Relaxed structures from a DFT study of interstitial H in BN (F-43m)

They can include metastable forms and reference structures, such as a clean host or a free molecule. Learned potentials proposed many of the starting structures, and made any amorphous part.

A periodic cell (B128HN128, charge +1), relaxed in HSE06:
257
Lattice="-7.1926 7.1926 7.1926 7.1926 -7.1926 7.1926 7.1926 7.1926 -7.1926" pbc="T T T"
B 7.19 7.191 -7.177
N 8.09 6.292 -6.289
N 6.292 8.09 -6.289
B 7.191 5.393 -5.388
B 5.392 7.192 -5.388
N 4.496 4.496 -4.492
N 8.091 4.494 -4.493
N 6.293 6.293 -4.493
N 4.494 8.092 -4.493
B 3.601 3.601 -3.594
B 7.192 3.596 -3.594
B 5.395 5.395 -3.593
B 3.595 7.192 -3.594
N 4.494 2.697 -2.695
N 8.092 2.697 -2.696
N 2.697 4.494 -2.695
N 6.294 4.495 -2.695
N 4.495 6.294 -2.695
N 2.697 8.092 -2.696
B 3.598 1.801 -1.794
B 7.192 1.799 -1.797
B 10.785 1.797 -1.798
B 1.801 3.598 -1.794
B 5.396 3.598 -1.795
B 8.992 3.595 -1.8
B 3.597 5.396 -1.795
B 7.194 5.394 -1.799
B 1.799 7.192 -1.797
B 5.394 7.194 -1.799
B 3.594 8.992 -1.8
B 1.797 10.785 -1.798
N 0.897 0.898 -0.891
N 4.493 0.9 -0.899
N 8.091 0.9 -0.898
N 11.678 0.897 -0.887
N 2.697 2.697 -0.896
N 6.294 2.699 -0.896
N 9.891 2.696 -0.9
N 0.9 4.493 -0.899
N 4.498 4.498 -0.894
N 8.093 4.495 -0.899
N 2.699 6.294 -0.896
N 6.296 6.296 -0.897
N 0.899 8.091 -0.898
N 4.495 8.094 -0.899
N 2.696 9.891 -0.9
N 0.897 11.678 -0.887
B 3.597 0.002 0.003
B 7.191 0.001 0
B 10.778 -0.003 0.012
B 1.801 1.802 0.009
B 5.395 1.799 0.002
B 8.99 1.796 0
B 0.002 3.597 0.003
B 3.599 3.599 0.003
B 7.196 3.595 0
B 1.799 5.395 0.002
B 5.398 5.398 0.001
B 0.001 7.191 0
B 3.595 7.196 0
B 1.796 8.99 0
B -0.003 10.778 0.012
N 4.494 -0.898 0.899
N 8.089 -0.899 0.9
N 11.684 -0.901 0.906
N 2.697 0.9 0.902
N 6.293 0.9 0.9
N 9.887 0.898 0.903
N 0.9 2.697 0.902
N 4.497 2.699 0.902
N 8.092 2.697 0.9
N -0.898 4.494 0.899
N 2.699 4.497 0.902
N 6.297 4.501 0.906
N 0.9 6.293 0.9
N 4.501 6.297 0.906
N -0.899 8.09 0.9
N 2.697 8.092 0.9
N 0.898 9.887 0.903
N -0.901 11.684 0.906
B 3.596 -1.797 1.798
B 7.191 -1.795 1.797
B 10.787 -1.797 1.804
B 1.799 0 1.803
B 5.394 0 1.798
B 8.988 -0.001 1.801
B 0 1.799 1.803
B 3.597 1.798 1.801
B 7.193 1.796 1.798
B 10.789 1.797 1.8
B -1.797 3.596 1.798
B 1.798 3.597 1.801
B 5.395 3.592 1.8
B 8.995 3.59 1.795
B 0 5.394 1.798
B 3.592 5.396 1.8
B 7.207 5.38 1.799
B -1.795 7.191 1.797
B 1.796 7.193 1.798
B 5.379 7.207 1.799
B -0.001 8.988 1.801
B 3.59 8.995 1.795
B -1.797 10.787 1.804
B 1.796 10.789 1.8
N 8.092 -2.697 2.696
N 2.698 -0.9 2.698
N 6.294 -0.9 2.697
N 9.888 -0.899 2.7
N 0.898 0.898 2.699
N 4.496 0.898 2.698
N 8.091 0.899 2.698
N -0.9 2.698 2.698
N 2.695 2.695 2.699
N 6.294 2.697 2.699
N 9.889 2.697 2.697
N 0.898 4.496 2.698
N 4.489 4.489 2.702
N 8.091 4.494 2.7
N -0.9 6.294 2.697
N 2.697 6.294 2.699
N 6.279 6.279 2.73
N -2.697 8.092 2.696
N 0.899 8.091 2.698
N 4.494 8.091 2.7
N -0.9 9.889 2.7
N 2.697 9.889 2.697
B 7.194 -3.593 3.595
B 1.799 -1.8 3.596
B 5.396 -1.799 3.595
B 8.991 -1.797 3.599
B -0.001 -0.001 3.598
B 3.597 -0.002 3.596
B 7.194 -0.001 3.596
B -1.8 1.799 3.596
B 1.796 1.796 3.597
B 5.395 1.794 3.597
B 8.991 1.796 3.596
B -0.002 3.598 3.596
B 3.588 3.588 3.6
B 7.191 3.585 3.6
B -1.799 5.396 3.595
B 1.794 5.395 3.597
B 5.353 5.353 3.624
B 8.991 5.387 3.585
B -3.593 7.194 3.595
B -0.001 7.194 3.596
B 3.585 7.191 3.6
B -1.797 8.991 3.599
B 1.796 8.991 3.596
B 5.387 8.991 3.585
B 6.98 6.981 3.867
N 2.7 -2.701 4.494
N 6.296 -2.701 4.494
N 0.9 -0.9 4.495
N 4.498 -0.902 4.493
N 8.093 -0.9 4.496
N -0.9 0.9 4.495
N 2.698 0.897 4.494
N 6.296 0.898 4.493
N -2.701 2.7 4.494
N 0.897 2.698 4.494
N 4.494 2.693 4.496
N 8.091 2.696 4.497
N -0.902 4.498 4.493
N 2.693 4.494 4.496
N 6.284 4.481 4.509
N -2.701 6.296 4.494
N 0.897 6.297 4.493
N 4.481 6.284 4.509
N 8.077 6.277 4.524
N -0.9 8.093 4.496
N 2.696 8.091 4.497
N 6.277 8.077 4.524
B 7.2 -5.393 5.414
B 5.398 -3.597 5.393
B 3.6 -1.802 5.39
B 7.195 -1.799 5.394
B 1.8 -0.002 5.39
B 5.4 -0.003 5.389
B -0.002 1.801 5.39
B 3.598 1.794 5.39
B 7.193 1.794 5.396
B -1.802 3.6 5.39
B 1.794 3.598 5.39
B 5.385 3.581 5.406
B -3.598 5.398 5.393
B -0.003 5.401 5.389
B 3.581 5.385 5.406
B 7.174 5.351 5.442
B -5.393 7.2 5.414
B -1.799 7.195 5.394
B 1.793 7.193 5.396
B 5.351 7.174 5.442
N 6.295 -4.5 6.295
N 4.498 -2.701 6.291
N 2.702 -0.902 6.288
N 6.296 -0.902 6.292
N 0.901 0.901 6.289
N 4.505 0.897 6.283
N -0.902 2.702 6.288
N 2.7 2.7 6.285
N 6.293 2.692 6.298
N -2.701 4.499 6.291
N 0.897 4.505 6.283
N 4.491 4.491 6.3
N -4.5 6.295 6.295
N -0.902 6.296 6.292
N 2.692 6.293 6.298
N 6.283 6.283 6.312
B 5.394 -5.395 7.201
B 3.599 -3.599 7.19
B 1.805 -1.804 7.185
B 5.399 -1.801 7.19
B 0.003 0.003 7.183
B 3.617 -0.002 7.171
B -1.804 1.805 7.185
B 1.807 1.808 7.169
B 5.397 1.793 7.193
B -3.599 3.599 7.19
B -0.002 3.617 7.171
B 3.595 3.595 7.195
B -5.395 5.394 7.201
B -1.801 5.399 7.19
B 1.793 5.398 7.193
B 5.384 5.384 7.211
N 4.496 -4.497 8.093
N 2.699 -2.699 8.09
N 0.906 -0.892 8.091
N 4.5 -0.901 8.087
N -0.892 0.906 8.091
N 2.732 0.906 8.055
N -2.699 2.699 8.09
N 0.906 2.732 8.055
N 4.499 2.698 8.091
N -4.497 4.496 8.093
N -0.901 4.5 8.087
N 2.698 4.499 8.091
B 1.87 0.009 8.921
B 0.009 1.87 8.921
B 3.603 -1.802 8.985
B 3.611 1.802 8.984
B -1.802 3.603 8.985
B 1.802 3.611 8.984
N 1.002 1.002 9.744
N 4.494 -2.696 9.888
N 2.695 -0.89 9.883
H 0.296 0.296 9.85
N -0.89 2.695 9.883
N 2.702 2.702 9.886
N -2.696 4.494 9.888
B 3.596 -3.596 10.786
B 1.818 1.818 10.801
B -3.596 3.596 10.786
N 2.691 -2.691 11.685
N 2.688 0.896 11.686
N -2.691 2.691 11.685
N 0.896 2.688 11.686

A periodic cell (B128HN128, net moment 1 μB), relaxed in HSE06:
257
Lattice="-7.1926 7.1926 7.1926 7.1926 -7.1926 7.1926 7.1926 7.1926 -7.1926" pbc="T T T"
B 7.193 5.394 -5.393
B 5.394 7.191 -5.394
N 4.498 4.493 -4.493
N 8.091 4.494 -4.494
N 6.293 6.292 -4.494
B 3.597 3.595 -3.594
B 7.193 3.594 -3.594
B 5.395 5.393 -3.594
B 8.989 5.393 -3.595
B 7.191 7.19 -3.595
B 5.392 8.988 -3.599
N 4.497 2.696 -2.694
N 6.293 4.493 -2.694
N 9.889 4.494 -2.696
N 4.494 6.294 -2.698
N 8.089 6.291 -2.695
N 6.291 8.09 -2.698
N 4.493 9.887 -2.699
B 3.598 1.799 -1.794
B 5.393 3.594 -1.794
B 8.989 3.594 -1.796
B 3.594 5.397 -1.8
B 7.191 5.392 -1.796
B 5.393 7.192 -1.799
B 3.594 8.991 -1.8
B 1.799 10.791 -1.796
N 0.899 0.901 -0.899
N 4.502 0.903 -0.885
N 11.69 0.9 -0.901
N 2.693 2.701 -0.899
N 6.29 2.691 -0.885
N 9.888 2.695 -0.899
N 4.491 4.499 -0.899
N 8.089 4.493 -0.896
N 2.694 6.296 -0.901
N 6.292 6.293 -0.899
N 0.898 8.093 -0.899
N 4.494 8.092 -0.901
N 2.698 9.891 -0.899
N 0.901 11.691 -0.896
B 0 0.001 0.001
B 3.598 0.005 0.005
B 1.796 1.8 0
B 8.99 1.788 -0.003
B 5.338 1.855 0.034
B 3.575 3.618 0.004
B 7.188 3.595 0.005
B 10.787 3.594 -0.001
B 1.791 5.401 -0.002
B 5.392 5.397 0
B 8.988 5.392 0.002
B 3.595 7.194 -0.002
B 7.191 7.192 0.001
B 1.799 8.992 -0.001
B 0.002 10.79 0.002
H 6.718 0.475 0.475
N 0.899 -0.899 0.901
N 4.502 -0.885 0.903
N 11.69 -0.901 0.9
N 2.693 0.903 0.903
N 9.889 0.895 0.895
N 13.485 0.898 0.898
N 0.896 2.698 0.897
N 4.45 2.743 0.911
N 8.077 2.691 0.903
N 11.686 2.695 0.897
N 2.683 4.509 0.898
N 6.289 4.499 0.903
N 9.886 4.493 0.899
N 0.895 6.297 0.897
N 4.495 6.296 0.897
N -0.898 8.091 0.9
N 2.698 8.094 0.897
N 0.9 9.891 0.899
N -0.897 11.687 0.901
N 6.107 1.085 1.085
B 3.598 -1.794 1.799
B 1.796 0 1.8
B 8.99 -0.003 1.788
B -0.002 1.795 1.795
B 3.572 1.813 1.813
B 10.787 1.796 1.796
B 1.79 3.6 1.796
B 5.38 3.621 1.813
B 8.986 3.594 1.799
B -0.002 5.394 1.795
B 3.592 5.402 1.796
B 7.192 5.397 1.8
B -1.799 7.191 1.798
B 1.798 7.195 1.795
B 5.397 7.194 1.795
B 0.001 8.991 1.798
B 3.599 8.993 1.795
B -1.795 10.786 1.8
B 1.8 10.791 1.798
B 5.338 0.034 1.855
B 7.159 1.855 1.855
N 4.497 -2.694 2.696
N 2.693 -0.899 2.701
N 6.29 -0.885 2.691
N 9.888 -0.899 2.695
N 0.896 0.897 2.698
N 4.45 0.911 2.743
N 8.077 0.903 2.691
N 11.686 0.897 2.695
N -0.901 2.69 2.69
N 2.684 2.704 2.705
N 6.281 2.743 2.743
N 9.886 2.696 2.696
N 0.896 4.493 2.691
N 4.488 4.509 2.705
N 8.091 4.499 2.701
N -0.9 6.292 2.695
N 2.7 6.296 2.691
N 6.295 6.296 2.698
N -2.696 8.09 2.699
N 0.901 8.093 2.695
N 4.502 8.094 2.69
N -0.898 9.888 2.699
N 2.699 9.892 2.695
B 3.597 -3.594 3.595
B 7.193 -3.594 3.594
B 5.393 -1.794 3.594
B 8.989 -1.797 3.594
B 3.575 0.004 3.618
B 7.188 0.005 3.595
B 10.787 -0.001 3.594
B 1.79 1.796 3.601
B 5.38 1.813 3.621
B 8.986 1.799 3.594
B -0.002 3.584 3.584
B 3.591 3.601 3.601
B 7.189 3.618 3.618
B 10.787 3.595 3.595
B -1.798 5.39 3.591
B 1.803 5.39 3.584
B 5.396 5.402 3.601
B -3.594 7.192 3.598
B 0.004 7.188 3.589
B 3.609 7.194 3.584
B -1.796 8.989 3.598
B 1.803 8.991 3.591
N 4.498 -4.493 4.493
N 8.091 -4.494 4.494
N 6.293 -2.694 4.493
N 9.889 -2.696 4.494
N 4.491 -0.899 4.499
N 8.089 -0.896 4.493
N 2.683 0.898 4.509
N 6.289 0.903 4.499
N 9.886 0.899 4.493
N 0.896 2.691 4.493
N 4.488 2.704 4.509
N 8.091 2.701 4.499
N -4.494 4.496 4.496
N -0.898 4.472 4.472
N 2.699 4.494 4.494
N 6.294 4.509 4.509
N -2.695 6.293 4.497
N 0.91 6.282 4.472
N 4.502 6.296 4.493
N -4.493 8.092 4.499
N -0.895 8.087 4.496
N 2.72 8.091 4.472
N 0.899 9.887 4.497
B 7.193 -5.393 5.394
B 5.395 -3.594 5.393
B 8.988 -3.595 5.393
B 3.594 -1.8 5.397
B 7.191 -1.796 5.392
B 1.791 -0.002 5.401
B 5.392 0 5.397
B 8.988 0.002 5.392
B -0.002 1.795 5.394
B 3.592 1.796 5.402
B 7.192 1.8 5.397
B -1.798 3.591 5.39
B 1.803 3.584 5.39
B 5.396 3.6 5.402
B -3.594 5.396 5.396
B 0.008 5.356 5.356
B 3.608 5.39 5.39
B 7.194 5.401 5.401
B -5.393 7.194 5.397
B -1.788 7.19 5.395
B 1.837 7.184 5.356
B 5.397 7.195 5.394
B 0.003 8.98 5.395
B 3.601 8.991 5.39
N -0.884 6.239 6.239
N 0.954 8.076 6.239
N 6.293 -4.494 6.292
N 4.494 -2.698 6.294
N 8.089 -2.695 6.291
N 2.694 -0.901 6.296
N 6.292 -0.899 6.293
N 0.895 0.897 6.297
N 4.495 0.897 6.296
N -0.9 2.695 6.292
N 2.7 2.691 6.296
N 6.295 2.698 6.296
N -2.695 4.497 6.293
N 0.91 4.471 6.282
N 4.502 4.493 6.296
N -4.493 6.296 6.296
N 2.721 6.282 6.282
N 6.295 6.297 6.297
B 0.268 6.925 6.925
B 5.394 -5.394 7.191
B 7.191 -3.595 7.191
B 5.393 -1.799 7.192
B 3.595 -0.002 7.194
B 7.191 0.001 7.192
B -1.799 1.798 7.191
B 1.798 1.795 7.195
B 5.397 1.795 7.195
B -3.594 3.598 7.192
B 0.004 3.589 7.188
B 3.609 3.584 7.194
B -5.393 5.397 7.194
B -1.788 5.395 7.19
B 1.837 5.356 7.184
B 5.397 5.394 7.195
B 3.603 7.188 7.188
N 6.291 -2.698 8.09
N 0.898 -0.899 8.093
N 4.494 -0.901 8.092
N -0.898 0.9 8.091
N 2.698 0.897 8.094
N -2.696 2.699 8.09
N 0.901 2.695 8.093
N 4.503 2.69 8.094
N -4.493 4.499 8.092
N -0.895 4.496 8.087
N 2.72 4.472 8.091
N 0.954 6.239 8.076
B 5.392 -3.599 8.988
B 3.594 -1.8 8.991
B 1.799 -0.001 8.992
B 0.001 1.798 8.991
B 3.599 1.795 8.993
B -1.796 3.598 8.989
B 1.803 3.591 8.991
B 0.003 5.395 8.98
B 3.601 5.39 8.991
N 4.493 -2.699 9.887
N 2.698 -0.899 9.891
N 0.9 0.899 9.891
N -0.898 2.699 9.888
N 2.699 2.695 9.892
N 0.899 4.497 9.887
B 1.799 -1.796 10.791
B 0.002 0.002 10.79
B -1.795 1.8 10.786
B 1.8 1.798 10.791
N 0.901 -0.896 11.691
N -0.897 0.901 11.687

A periodic cell (B128HN128, charge -1), relaxed in HSE06:
257
Lattice="-7.1926 7.1926 7.1926 7.1926 -7.1926 7.1926 7.1926 7.1926 -7.1926" pbc="T T T"
B 5.391 7.189 -5.378
N 4.498 4.493 -4.489
N 8.104 4.492 -4.483
N 6.296 6.291 -4.489
N 4.492 8.102 -4.484
B 3.603 3.598 -3.599
B 5.396 5.393 -3.6
B 8.991 5.389 -3.595
B 3.593 7.196 -3.593
B 7.19 7.186 -3.599
B 5.39 8.993 -3.594
N 4.497 2.697 -2.695
N 8.094 2.695 -2.693
N 2.698 4.497 -2.697
N 6.294 4.494 -2.695
N 4.494 6.295 -2.695
N 8.092 6.292 -2.695
N 2.694 8.095 -2.693
N 6.291 8.091 -2.697
B 3.598 1.8 -1.8
B 7.192 1.799 -1.796
B 10.791 1.809 -1.796
B 1.8 3.599 -1.8
B 5.395 3.597 -1.799
B 8.99 3.597 -1.796
B 3.596 5.396 -1.799
B 7.191 5.393 -1.799
B 1.796 7.195 -1.795
B 5.392 7.192 -1.799
B 3.594 8.993 -1.795
B 1.795 10.791 -1.791
N 0.91 0.909 -0.902
N 4.495 0.899 -0.899
N 8.084 0.904 -0.897
N 11.688 0.949 -0.898
N 2.7 2.7 -0.9
N 6.291 2.699 -0.898
N 9.885 2.704 -0.897
N 0.9 4.498 -0.9
N 4.495 4.497 -0.899
N 8.09 4.497 -0.898
N 2.697 6.294 -0.898
N 6.292 6.293 -0.899
N 0.899 8.09 -0.897
N 4.494 8.092 -0.898
N 2.698 9.889 -0.897
N 0.905 11.685 -0.896
B 3.595 0 -0.001
B 7.191 0.001 0.002
B 10.788 0.001 0.006
B 1.8 1.8 -0.003
B 5.393 1.799 0
B 8.985 1.803 0.004
B 0.001 3.597 -0.002
B 3.596 3.597 -0.001
B 7.19 3.599 0.001
B 1.797 5.395 0
B 5.394 5.395 0
B -0.001 7.194 0.001
B 3.596 7.192 0.001
B 7.191 7.192 -0.002
B 1.799 8.99 0.006
B -0.013 10.802 0.026
B 1.794 12.586 0.002
N 0.905 -0.902 0.902
N 4.495 -0.899 0.898
N 8.084 -0.898 0.905
N 2.697 0.898 0.898
N 6.291 0.9 0.9
N 9.873 0.915 0.906
N 13.485 0.898 0.899
N 0.898 2.697 0.897
N 4.494 2.696 0.897
N 8.086 2.703 0.901
N 2.696 4.495 0.897
N 6.292 4.497 0.899
N 0.897 6.293 0.898
N 4.495 6.293 0.898
N -0.898 8.09 0.901
N 2.7 8.088 0.899
N 0.911 9.877 0.903
N -0.861 11.649 0.938
N 11.657 -0.869 0.975
B 3.594 -1.799 1.798
B 7.191 -1.796 1.8
B 10.792 -1.795 1.814
B 1.795 -0.007 1.797
B 5.392 0 1.798
B 8.987 0.005 1.802
B -0.004 1.793 1.795
B 3.593 1.795 1.796
B 7.189 1.801 1.801
B 10.784 1.802 1.802
B -1.801 3.597 1.8
B 1.795 3.594 1.796
B 5.392 3.595 1.798
B 8.987 3.599 1.801
B -0.003 5.394 1.796
B 3.594 5.393 1.797
B 7.193 5.397 1.798
B -1.798 7.194 1.798
B 1.797 7.191 1.798
B 5.396 7.194 1.797
B 0.004 8.991 1.803
B 3.598 8.991 1.798
B -1.773 10.802 1.786
B 1.797 10.785 1.803
B -0.013 12.562 1.786
N 4.496 -2.696 2.696
N 8.091 -2.695 2.697
N 2.698 -0.901 2.698
N 6.291 -0.898 2.699
N 9.879 -0.896 2.709
N 0.897 0.896 2.696
N 4.493 0.896 2.694
N 8.086 0.902 2.702
N -0.902 2.697 2.697
N 2.693 2.693 2.693
N 6.291 2.698 2.698
N 9.886 2.702 2.702
N -2.699 4.498 2.699
N 0.893 4.494 2.692
N 4.493 4.49 2.691
N 8.091 4.498 2.698
N -0.901 6.293 2.696
N 2.692 6.292 2.691
N 6.299 6.295 2.691
N -2.696 8.09 2.698
N 0.901 8.087 2.7
N 4.497 8.097 2.691
N -0.896 9.877 2.71
N 2.701 9.888 2.7
B 3.598 -3.596 3.596
B 7.194 -3.594 3.594
B 5.393 -1.797 3.596
B 8.988 -1.794 3.599
B 3.594 -0.002 3.595
B 7.189 0.003 3.599
B 1.794 1.794 3.593
B 5.39 1.796 3.595
B 8.987 1.802 3.601
B -3.599 3.599 3.599
B -0.003 3.594 3.594
B 3.591 3.593 3.593
B 7.188 3.6 3.602
B -1.8 5.395 3.596
B 1.793 5.391 3.592
B 5.394 5.395 3.587
B -3.594 7.195 3.595
B -0.001 7.191 3.596
B 3.598 7.191 3.586
B -1.793 8.99 3.598
B 1.801 8.987 3.6
B 0.004 10.785 3.596
N 4.495 6.293 4.446
N 4.497 -4.488 4.491
N 8.095 -4.49 4.492
N 2.7 -2.697 4.499
N 6.294 -2.695 4.495
N 4.494 -0.899 4.496
N 8.088 -0.898 4.499
N 2.694 0.895 4.493
N 6.291 0.899 4.497
N -2.699 2.7 4.499
N 0.894 2.693 4.492
N 4.492 2.686 4.485
N 8.09 2.699 4.499
N -4.496 4.497 4.497
N -0.902 4.495 4.495
N 2.681 4.489 4.48
N 6.292 4.496 4.497
N -2.697 6.294 4.496
N 0.892 6.292 4.491
N -4.492 8.095 4.493
N -0.9 8.088 4.499
N 2.698 8.09 4.497
B 7.195 -5.391 5.39
B 5.396 -3.595 5.394
B 3.596 -1.799 5.395
B 7.191 -1.796 5.395
B 1.796 -0.002 5.393
B 5.392 0.001 5.395
B -0.003 1.795 5.392
B 3.593 1.795 5.392
B 7.19 1.801 5.402
B -1.801 3.597 5.395
B 1.794 3.593 5.39
B 5.391 3.58 5.398
B -3.598 5.396 5.395
B -0.002 5.393 5.393
B 3.595 5.389 5.394
B 7.208 5.397 5.398
B -5.392 7.196 5.392
B -1.798 7.192 5.395
B 1.787 7.191 5.397
B 5.399 7.194 5.394
N 6.299 -4.488 6.292
N 4.495 -2.696 6.294
N 2.697 -0.899 6.293
N 6.292 -0.899 6.294
N 0.895 0.896 6.292
N 4.494 0.897 6.293
N -0.902 2.696 6.293
N 2.686 2.686 6.291
N 6.296 2.691 6.297
N 4.465 4.419 6.264
N -2.698 4.497 6.294
N 0.892 4.49 6.292
N -4.494 6.295 6.293
N -0.901 6.293 6.294
N 2.647 6.293 6.294
H 4.507 6.281 6.306
N 6.369 6.324 6.264
B 5.184 5.604 6.983
B 5.394 -5.384 7.193
B 3.594 -3.595 7.195
B 1.797 -1.797 7.192
B 5.394 -1.798 7.193
B 3.596 0.001 7.191
B -1.799 1.799 7.192
B 1.796 1.796 7.189
B 5.396 1.802 7.195
B -3.598 3.597 7.194
B -0.001 3.595 7.191
B 3.599 3.58 7.19
B -1.799 5.395 7.193
B 1.788 5.395 7.193
B -7.177 7.189 7.19
N 4.493 -4.488 8.098
N 2.696 -2.695 8.093
N 6.292 -2.696 8.091
N 0.9 -0.898 8.09
N 4.495 -0.899 8.091
N -0.899 0.9 8.09
N 2.698 0.899 8.09
N -2.697 2.699 8.09
N 0.899 2.698 8.09
N 4.498 2.691 8.095
N -4.494 4.494 8.094
N -0.9 4.497 8.091
N 2.698 4.496 8.091
B 3.596 -1.796 8.99
B 1.8 0.003 8.988
B 0.002 1.801 8.988
B 3.603 1.801 8.989
B -1.798 3.599 8.989
B 1.803 3.6 8.987
N 2.7 -0.898 9.887
N 0.903 0.902 9.885
N -0.898 2.703 9.885
N 2.7 2.699 9.889
B 1.8 -1.794 10.787
B 0.003 0.005 10.786
B -1.795 1.803 10.784
B 1.802 1.802 10.786
N 0.91 -0.896 11.678
N -0.893 0.915 11.672
